Relaxed structures: R-3c Ni3C(01-12) on Fm-3m SrS(100)

4 cells of Ni3C(01-12) on 5 of SrS(100), with [01-1-1] along [01-3]; the film is strained by +4.7% and −4.8% in the plane and +0.2% along its normal. The learned potential PET-MAD placed the film on the substrate, for up to three pairs of terminations. DFT then relaxed up to 6 Å on each side of the interface, with the rest of the substrate held and the rest of the film rigid, and the same atoms of each slab alone.

The interface (32 C, 96 Ni, 30 S and 30 Sr atoms), relaxed in r2SCAN+rVV10:
188
Lattice="4.2603 8.5205 0 -8.5205 4.2603 0 0 0 43.2" pbc="T T F"
S -8.517 4.264 7.038
S -4.257 4.264 7.038
S 0.004 4.264 7.038
S -4.257 8.524 7.038
S 0.004 8.524 7.038
Sr -2.126 2.133 7.084
Sr -6.387 6.393 7.084
Sr -2.126 6.393 7.084
Sr 2.134 6.393 7.084
Sr -2.126 10.653 7.084
S -2.127 2.134 10.041
Sr -8.516 4.264 10.025
Sr -4.255 4.264 10.025
Sr 0.005 4.264 10.025
S -6.387 6.395 10.041
S -2.127 6.395 10.041
S 2.133 6.395 10.041
Sr -4.255 8.524 10.025
Sr 0.005 8.524 10.025
S -2.127 10.655 10.041
S 0 0 13.048
Sr -2.13 2.13 13.048
S -4.26 4.26 13.048
S 0 4.26 13.048
Sr -6.39 6.39 13.048
Sr -2.13 6.39 13.048
Sr 2.13 6.39 13.048
S -4.26 8.521 13.048
S 0 8.521 13.048
Sr -2.13 10.651 13.048
Sr 0 0 16.06
S -2.13 2.13 16.06
Sr -4.26 4.26 16.06
Sr 0 4.26 16.06
S -6.39 6.39 16.06
S -2.13 6.39 16.06
S 2.13 6.39 16.06
Sr -4.26 8.521 16.06
Sr 0 8.521 16.06
S -2.13 10.651 16.06
Sr 2.173 6.351 19.038
S -4.214 8.476 19.02
S 0.007 8.518 18.995
S -0.04 0.053 19.066
Sr -2.155 2.166 19.075
S 0.003 4.236 19.093
S -4.258 4.289 19.097
Sr -6.389 6.392 19.084
Sr -2.099 6.353 19.066
Sr -2.151 10.697 19.052
S 2.258 6.253 21.949
Sr 0.078 8.431 21.861
Sr -3.991 8.507 21.982
S -2.236 10.787 21.955
Sr 4.048 8.563 22.103
S -2.345 2.187 22.248
Sr 0.139 4.204 22.151
Sr -4.423 4.316 22.164
S -6.35 6.44 22.185
S -1.931 6.364 22.21
Ni -5.479 10.08 24.025
Ni -3.056 11.129 24.04
Ni -1.401 7.671 24.135
Ni -2.695 3.425 24.233
Ni -1.353 5.377 24.249
Ni -7.054 5.623 24.181
Ni -5.579 7.484 24.182
Ni 1.142 9.647 24.175
Ni 0.737 3.816 25.249
Ni -3.538 5.962 25.219
Ni 0.919 6.412 25.206
Ni -3.371 8.605 25.206
Ni -1.209 10.122 25.24
Ni -1.008 2.011 25.302
Ni -5.314 4.164 25.287
Ni 2.945 8.068 25.273
C 0.786 2.017 25.737
C -3.495 4.155 25.695
C 2.735 6.315 25.733
C -4.631 7.386 25.717
C -2.43 11.534 25.697
C -0.362 5.239 25.757
C -1.528 8.409 25.755
C 1.815 9.444 25.824
Ni -7.711 4.51 26.314
Ni -3.955 10.649 26.338
Ni -3.477 2.419 26.431
Ni -1.738 4.203 26.428
Ni -5.98 6.326 26.439
Ni 0.328 8.475 26.354
Ni -5.679 8.84 26.363
Ni -1.394 6.696 26.478
Ni 0.164 2.587 27.445
Ni -4.099 4.735 27.43
Ni -3.797 7.237 27.431
Ni -1.662 11.466 27.433
Ni -1.627 0.824 27.484
Ni 0.471 5.092 27.452
Ni 2.212 6.861 27.453
Ni -2.045 9.014 27.453
Ni -4.412 9.524 28.524
Ni -4.064 12.016 28.526
Ni -2.255 3.127 28.573
Ni -6.514 5.249 28.568
Ni -1.94 5.624 28.583
Ni -0.14 7.393 28.553
Ni -6.191 7.756 28.556
Ni 0.187 9.884 28.558
C -2.277 1.368 29.131
C 0.924 2.434 29.123
C -6.533 3.493 29.111
C -3.349 4.562 29.117
C -0.138 5.629 29.122
C 3.051 6.702 29.114
C -4.395 7.764 29.112
C -1.216 8.828 29.116
Ni -0.479 1.383 29.703
Ni -4.74 3.513 29.703
Ni -0.145 3.878 29.703
Ni 1.651 5.643 29.703
Ni -4.406 6.008 29.703
Ni -2.609 7.773 29.703
Ni 1.985 8.138 29.703
Ni -2.276 10.268 29.703
Ni -2.894 1.918 30.797
Ni -7.154 4.048 30.797
Ni -2.528 4.402 30.798
Ni -0.764 6.178 30.797
Ni -6.789 6.532 30.798
Ni -5.024 8.308 30.797
Ni -0.398 8.662 30.798
Ni -4.659 10.792 30.798
Ni -0.67 2.813 31.879
Ni 1.112 4.585 31.879
Ni -4.93 4.944 31.879
Ni -3.149 6.715 31.879
Ni 1.46 7.074 31.879
Ni 3.242 8.845 31.879
Ni -2.8 9.204 31.879
Ni -1.018 10.975 31.879
C -2.088 1.765 32.464
C 1.127 2.821 32.463
C -6.349 3.895 32.464
C -3.133 4.951 32.463
C 0.042 6.025 32.464
C 3.257 7.081 32.463
C -4.219 8.155 32.464
C -1.003 9.211 32.463
Ni -3.162 3.195 33.062
Ni -1.345 4.95 33.062
Ni -7.422 5.326 33.062
Ni -5.606 7.08 33.062
Ni -1.032 7.456 33.062
Ni 0.785 9.21 33.062
Ni -5.292 9.586 33.062
Ni -3.476 11.34 33.062
Ni -1.293 1.652 34.12
Ni 0.558 3.389 34.119
Ni -5.553 3.783 34.12
Ni -3.702 5.519 34.119
Ni 0.837 5.913 34.12
Ni 2.688 7.649 34.119
Ni -3.423 8.043 34.12
Ni -1.572 9.779 34.119
Ni -3.646 2.115 35.322
Ni -1.924 3.916 35.322
Ni -7.906 4.245 35.322
Ni -6.184 6.046 35.322
Ni -1.516 6.375 35.322
Ni 0.206 8.176 35.322
Ni -5.776 8.505 35.322
Ni -4.054 10.306 35.322
C -1.891 2.182 35.88
C 1.341 3.229 35.885
C -6.151 4.312 35.88
C -2.919 5.36 35.885
C 0.239 6.442 35.88
C 3.471 7.49 35.885
C -4.021 8.573 35.88
C -0.789 9.62 35.885
Ni -0.086 2.146 36.184
Ni -4.346 4.276 36.184
Ni 0.225 4.649 36.182
Ni 2.044 6.406 36.184
Ni -4.035 6.78 36.182
Ni -2.216 8.536 36.184
Ni 2.355 8.91 36.182
Ni -1.905 11.04 36.182

The strained slab of R-3c Ni3C(01-12) alone (32 C and 96 Ni atoms), relaxed in r2SCAN+rVV10:
128
Lattice="4.2603 8.5205 0 -8.5205 4.2603 0 0 0 25.6" pbc="T T F"
Ni -2.832 3.558 6.828
Ni -1.247 5.428 6.828
Ni -7.091 5.688 6.828
Ni -5.507 7.559 6.828
Ni -0.701 7.818 6.828
Ni 0.883 9.689 6.828
Ni -4.96 9.948 6.828
Ni -3.377 11.819 6.828
Ni -1.08 2.065 7.796
Ni 0.768 3.804 7.797
Ni -5.34 4.195 7.796
Ni -3.492 5.934 7.796
Ni 1.051 6.325 7.796
Ni 2.898 8.064 7.797
Ni -3.21 8.455 7.796
Ni -1.363 10.194 7.796
C 0.708 2.04 8.326
C -3.552 4.17 8.327
C -0.325 5.219 8.326
C 2.839 6.3 8.326
C -4.585 7.349 8.326
C -1.422 8.43 8.327
C 1.805 9.479 8.326
C -2.455 11.61 8.327
Ni -3.506 2.426 9.008
Ni -1.748 4.21 9.008
Ni -7.766 4.556 9.008
Ni -6.008 6.34 9.008
Ni -1.376 6.686 9.008
Ni 0.383 8.47 9.008
Ni -5.636 8.817 9.008
Ni -3.877 10.6 9.008
Ni -1.656 0.833 10.04
Ni 0.127 2.604 10.039
Ni -5.916 2.963 10.04
Ni -4.133 4.734 10.039
Ni 0.474 5.093 10.04
Ni 2.257 6.864 10.039
Ni -3.786 7.223 10.04
Ni -2.003 8.994 10.039
Ni -2.261 3.124 11.159
Ni -6.522 5.254 11.159
Ni -1.937 5.625 11.158
Ni -0.131 7.385 11.159
Ni -6.198 7.755 11.158
Ni -4.391 9.515 11.158
Ni 0.193 9.885 11.158
Ni -4.067 12.015 11.158
C -2.268 1.363 11.712
C 0.918 2.433 11.712
C -6.528 3.494 11.712
C -3.342 4.563 11.712
C -0.138 5.624 11.712
C 3.048 6.693 11.712
C -4.398 7.754 11.712
C -1.212 8.824 11.712
Ni -0.477 1.38 12.299
Ni -4.738 3.51 12.299
Ni -0.144 3.875 12.299
Ni 1.653 5.64 12.299
Ni -4.404 6.005 12.299
Ni -2.607 7.77 12.299
Ni 1.986 8.135 12.299
Ni -2.274 10.265 12.299
Ni -2.892 1.915 13.393
Ni -7.152 4.045 13.393
Ni -2.527 4.399 13.393
Ni -0.762 6.175 13.393
Ni -6.787 6.529 13.393
Ni -5.022 8.305 13.393
Ni -0.397 8.659 13.393
Ni -4.657 10.789 13.393
Ni -0.668 2.81 14.475
Ni 1.114 4.581 14.474
Ni -4.929 4.941 14.475
Ni -3.147 6.712 14.474
Ni 1.462 7.071 14.475
Ni 3.244 8.842 14.474
Ni -2.799 9.201 14.475
Ni -1.016 10.972 14.474
C -2.087 1.762 15.059
C 1.129 2.818 15.059
C -6.347 3.892 15.059
C -3.131 4.948 15.059
C 0.044 6.022 15.059
C 3.259 7.078 15.059
C -4.217 8.152 15.059
C -1.001 9.208 15.059
Ni -3.16 3.192 15.657
Ni -1.344 4.947 15.658
Ni -7.42 5.322 15.657
Ni -5.604 7.077 15.658
Ni -1.03 7.453 15.657
Ni 0.786 9.207 15.658
Ni -5.29 9.583 15.657
Ni -3.474 11.337 15.658
Ni -1.291 1.649 16.715
Ni 0.56 3.385 16.715
Ni -5.551 3.779 16.715
Ni -3.7 5.516 16.715
Ni 0.839 5.91 16.715
Ni 2.69 7.646 16.715
Ni -3.421 8.04 16.715
Ni -1.57 9.776 16.715
Ni -3.644 2.112 17.917
Ni -1.922 3.913 17.918
Ni -7.904 4.242 17.917
Ni -6.183 6.043 17.918
Ni -1.514 6.372 17.917
Ni 0.208 8.173 17.918
Ni -5.774 8.502 17.917
Ni -4.052 10.303 17.918
C -1.889 2.179 18.476
C 1.343 3.226 18.48
C -6.15 4.309 18.476
C -2.918 5.357 18.48
C 0.241 6.439 18.476
C 3.473 7.487 18.48
C -4.019 8.569 18.476
C -0.787 9.617 18.48
Ni -0.084 2.143 18.779
Ni -4.345 4.273 18.779
Ni 0.227 4.646 18.777
Ni 2.046 6.403 18.779
Ni -4.033 6.777 18.777
Ni -2.214 8.533 18.779
Ni 2.357 8.907 18.777
Ni -1.903 11.037 18.777

The interface (32 C, 96 Ni, 30 S and 30 Sr atoms), relaxed in r2SCAN+rVV10:
188
Lattice="4.2603 8.5205 0 -8.5205 4.2603 0 0 0 43.2" pbc="T T F"
S -8.517 4.264 6.844
S -4.257 4.264 6.844
S 0.004 4.264 6.844
S -4.257 8.524 6.844
S 0.004 8.524 6.844
Sr -2.126 2.133 6.889
Sr -6.387 6.393 6.889
Sr -2.126 6.393 6.889
Sr 2.134 6.393 6.889
Sr -2.126 10.653 6.889
S -2.127 2.134 9.847
Sr -8.516 4.264 9.831
Sr -4.255 4.264 9.831
Sr 0.005 4.264 9.831
S -6.387 6.395 9.847
S -2.127 6.395 9.847
S 2.133 6.395 9.847
Sr -4.255 8.524 9.831
Sr 0.005 8.524 9.831
S -2.127 10.655 9.847
S 0 0 12.853
Sr -2.13 2.13 12.853
S -4.26 4.26 12.853
S 0 4.26 12.853
Sr -6.39 6.39 12.853
Sr -2.13 6.39 12.853
Sr 2.13 6.39 12.853
S -4.26 8.521 12.853
S 0 8.521 12.853
Sr -2.13 10.651 12.853
Sr 0 0 15.866
S -2.13 2.13 15.866
Sr -4.26 4.26 15.866
Sr 0 4.26 15.866
S -6.39 6.39 15.866
S -2.13 6.39 15.866
S 2.13 6.39 15.866
Sr -4.26 8.521 15.866
Sr 0 8.521 15.866
S -2.13 10.651 15.866
S 0.026 4.217 18.829
Sr -2.136 6.371 18.827
S -4.289 8.545 18.831
Sr -2.126 2.106 18.868
S -4.255 4.218 18.887
Sr -6.361 6.35 18.886
Sr 2.089 6.414 18.893
S -0.025 8.546 18.869
S 4.25 8.516 18.927
Sr -2.152 10.671 18.87
S -2.113 6.337 21.674
Sr 0.054 4.179 21.777
Sr -4.306 8.57 21.763
S -2.075 2.04 21.868
S -6.217 6.387 21.915
S 1.942 6.399 21.946
Sr -0.198 8.485 21.883
S -2.248 10.711 21.884
Sr -4.089 4.259 21.957
Sr 4.23 8.508 22.038
Ni -1.499 2.023 24.107
Ni 0.929 6.239 24.145
Ni -5.303 6.544 24.144
Ni -2.96 10.702 24.121
Ni -5.625 4.081 24.511
Ni -1.024 4.553 24.458
Ni -3.42 8.316 24.486
Ni 1.175 8.713 24.501
C 0.819 4.484 24.696
C -3.522 6.554 24.749
C -0.231 7.589 24.742
C 2.998 8.787 24.732
C -4.487 9.807 24.695
C -2.431 3.455 24.78
C -6.689 5.566 24.813
C -1.275 10.815 24.841
Ni 3.049 6.998 25.247
Ni -5.919 8.773 25.241
Ni 0.782 2.744 25.284
Ni -8.058 4.511 25.317
Ni -3.466 4.855 25.334
Ni -1.71 6.658 25.302
Ni -1.227 9.063 25.312
Ni -3.799 2.391 25.354
Ni 0.272 5.055 26.427
Ni -3.726 9.704 26.441
Ni -1.594 3.225 26.464
Ni -5.852 5.421 26.485
Ni -4.097 7.119 26.482
Ni 0.543 7.472 26.48
Ni 2.407 9.32 26.453
Ni -1.956 11.346 26.511
Ni 0.307 1.684 27.536
Ni -2.15 5.588 27.523
Ni 2.438 5.945 27.493
Ni -6.446 7.722 27.511
Ni -1.856 8.097 27.526
Ni -0.012 9.836 27.548
Ni -4.308 11.977 27.536
Ni -3.975 3.832 27.558
C -1.101 0.636 28.135
C -5.361 2.748 28.138
C -2.172 3.836 28.12
C 1.036 4.906 28.116
C -6.431 5.976 28.143
C -3.234 7.014 28.118
C -0.062 8.08 28.122
C -4.31 10.221 28.124
Ni -2.158 2.081 28.719
Ni -0.376 3.849 28.694
Ni -6.426 4.206 28.712
Ni -4.641 5.978 28.73
Ni -0.033 6.33 28.72
Ni 1.743 8.107 28.704
Ni -4.299 8.463 28.704
Ni -2.523 10.235 28.73
Ni -0.288 0.486 29.794
Ni -4.549 2.616 29.794
Ni -2.784 4.392 29.794
Ni 1.842 4.746 29.794
Ni -7.044 6.522 29.794
Ni -2.419 6.876 29.794
Ni -0.654 8.652 29.794
Ni -4.914 10.782 29.794
Ni -0.91 2.784 30.888
Ni -5.17 4.914 30.888
Ni -0.573 5.277 30.887
Ni 1.22 7.044 30.888
Ni -4.833 7.407 30.887
Ni -3.04 9.174 30.888
Ni 1.557 9.537 30.887
Ni -2.703 11.667 30.887
C -0.911 1.025 31.473
C -5.172 3.155 31.473
C -1.977 4.221 31.473
C 1.219 5.286 31.473
C -6.237 6.351 31.473
C -3.041 7.416 31.473
C 0.153 8.481 31.473
C -4.107 10.611 31.473
Ni -3.376 3.154 32.03
Ni 1.204 3.526 32.03
Ni -7.636 5.284 32.03
Ni -3.056 5.656 32.03
Ni -1.246 7.414 32.03
Ni 3.334 7.787 32.03
Ni -5.506 9.544 32.03
Ni -0.926 9.917 32.03
Ni -1.516 1.567 33.144
Ni -5.777 3.697 33.144
Ni -1.181 4.061 33.144
Ni 0.614 5.827 33.144
Ni -5.441 6.192 33.144
Ni -3.647 7.957 33.144
Ni 0.949 8.322 33.144
Ni -3.311 10.452 33.144
Ni -3.917 2.09 34.179
Ni 0.678 2.455 34.181
Ni -8.177 4.22 34.179
Ni -3.582 4.586 34.181
Ni -1.787 6.35 34.179
Ni 2.809 6.716 34.181
Ni -6.047 8.48 34.179
Ni -1.452 8.846 34.181
C -0.723 1.411 34.859
C -4.983 3.541 34.859
C -1.778 4.603 34.858
C 1.407 5.671 34.859
C -6.039 6.733 34.858
C -2.853 7.801 34.859
C 0.352 8.864 34.858
C -3.908 10.994 34.858
Ni -1.83 2.832 35.389
Ni 0.022 4.569 35.39
Ni -6.09 4.963 35.389
Ni -4.238 6.699 35.39
Ni 0.3 7.093 35.389
Ni 2.152 8.829 35.39
Ni -3.96 9.223 35.389
Ni -2.108 10.959 35.39
Ni 0.202 1.247 36.366
Ni -4.058 3.377 36.366
Ni -2.466 5.242 36.364
Ni 2.332 5.507 36.366
Ni -6.726 7.373 36.364
Ni -1.928 7.637 36.366
Ni -0.336 9.503 36.364
Ni -4.596 11.633 36.364

The strained slab of R-3c Ni3C(01-12) alone (32 C and 96 Ni atoms), relaxed in r2SCAN+rVV10:
128
Lattice="4.2603 8.5205 0 -8.5205 4.2603 0 0 0 25.6" pbc="T T F"
Ni -1.314 1.956 6.836
Ni -5.574 4.086 6.835
Ni -0.996 4.459 6.836
Ni 0.816 6.216 6.836
Ni -5.256 6.589 6.836
Ni -3.444 8.346 6.836
Ni 1.135 8.719 6.837
Ni -3.126 10.85 6.836
C -2.419 3.375 7.131
C 0.803 4.426 7.129
C -6.679 5.505 7.13
C -3.457 6.557 7.13
C -0.289 7.635 7.131
C 2.933 8.687 7.129
C -4.549 9.765 7.131
C -1.327 10.817 7.129
Ni -3.828 2.364 7.666
Ni 0.84 2.693 7.667
Ni -8.088 4.494 7.666
Ni -3.421 4.823 7.667
Ni -1.698 6.624 7.667
Ni 2.97 6.953 7.667
Ni -5.958 8.754 7.667
Ni -1.29 9.083 7.667
Ni -1.633 3.233 8.894
Ni 0.22 4.97 8.894
Ni -5.893 5.363 8.894
Ni -4.041 7.101 8.894
Ni 0.498 7.493 8.894
Ni 2.35 9.23 8.894
Ni -3.762 9.624 8.894
Ni -1.91 11.361 8.893
Ni 0.275 1.682 9.932
Ni -3.985 3.812 9.932
Ni -2.166 5.566 9.932
Ni 2.406 5.942 9.932
Ni -6.426 7.696 9.933
Ni -1.855 8.073 9.932
Ni -0.035 9.826 9.932
Ni -4.296 11.956 9.933
C -1.109 0.606 10.542
C -5.37 2.736 10.542
C -2.196 3.812 10.542
C 1.021 4.866 10.542
C -6.457 5.942 10.542
C -3.24 6.996 10.542
C -0.066 8.072 10.542
C -4.326 10.203 10.542
Ni -2.175 2.053 11.138
Ni -0.399 3.828 11.138
Ni -6.435 4.183 11.138
Ni -4.659 5.958 11.138
Ni -0.045 6.313 11.138
Ni 1.731 8.088 11.138
Ni -4.305 8.444 11.138
Ni -2.529 10.218 11.138
Ni -0.304 0.461 12.209
Ni -4.564 2.591 12.209
Ni -2.799 4.367 12.209
Ni 1.826 4.721 12.209
Ni -7.059 6.497 12.209
Ni -2.434 6.851 12.209
Ni -0.669 8.627 12.209
Ni -4.929 10.757 12.209
Ni -0.925 2.759 13.303
Ni -5.186 4.889 13.303
Ni -0.588 5.252 13.302
Ni 1.205 7.019 13.303
Ni -4.848 7.382 13.302
Ni -3.055 9.149 13.303
Ni 1.542 9.512 13.302
Ni -2.718 11.642 13.302
C -0.926 1 13.888
C -5.187 3.13 13.888
C -1.992 4.195 13.888
C 1.204 5.26 13.888
C -6.253 6.326 13.888
C -3.057 7.391 13.888
C 0.138 8.456 13.888
C -4.122 10.586 13.888
Ni -3.391 3.129 14.445
Ni 1.189 3.501 14.445
Ni -7.651 5.259 14.445
Ni -3.071 5.631 14.445
Ni -1.261 7.389 14.445
Ni 3.319 7.761 14.445
Ni -5.521 9.519 14.445
Ni -0.941 9.892 14.445
Ni -1.532 1.542 15.559
Ni -5.792 3.672 15.559
Ni -1.196 4.036 15.559
Ni 0.598 5.802 15.559
Ni -5.456 6.167 15.559
Ni -3.662 7.932 15.559
Ni 0.934 8.297 15.559
Ni -3.326 10.427 15.559
Ni -3.932 2.065 16.594
Ni 0.663 2.43 16.596
Ni -8.192 4.195 16.594
Ni -3.597 4.561 16.596
Ni -1.802 6.325 16.594
Ni 2.793 6.691 16.596
Ni -6.062 8.455 16.594
Ni -1.467 8.821 16.596
C -0.738 1.386 17.274
C -4.998 3.516 17.274
C -1.793 4.578 17.273
C 1.392 5.646 17.274
C -6.054 6.708 17.273
C -2.868 7.776 17.274
C 0.337 8.838 17.273
C -3.924 10.969 17.273
Ni -1.845 2.807 17.804
Ni 0.007 4.544 17.805
Ni -6.105 4.937 17.804
Ni -4.253 6.674 17.805
Ni 0.285 7.067 17.804
Ni 2.137 8.804 17.805
Ni -3.975 9.198 17.804
Ni -2.123 10.934 17.805
Ni 0.187 1.222 18.781
Ni -4.073 3.352 18.781
Ni -2.481 5.217 18.779
Ni 2.317 5.482 18.781
Ni -6.742 7.348 18.779
Ni -1.943 7.612 18.781
Ni -0.351 9.478 18.779
Ni -4.611 11.608 18.779
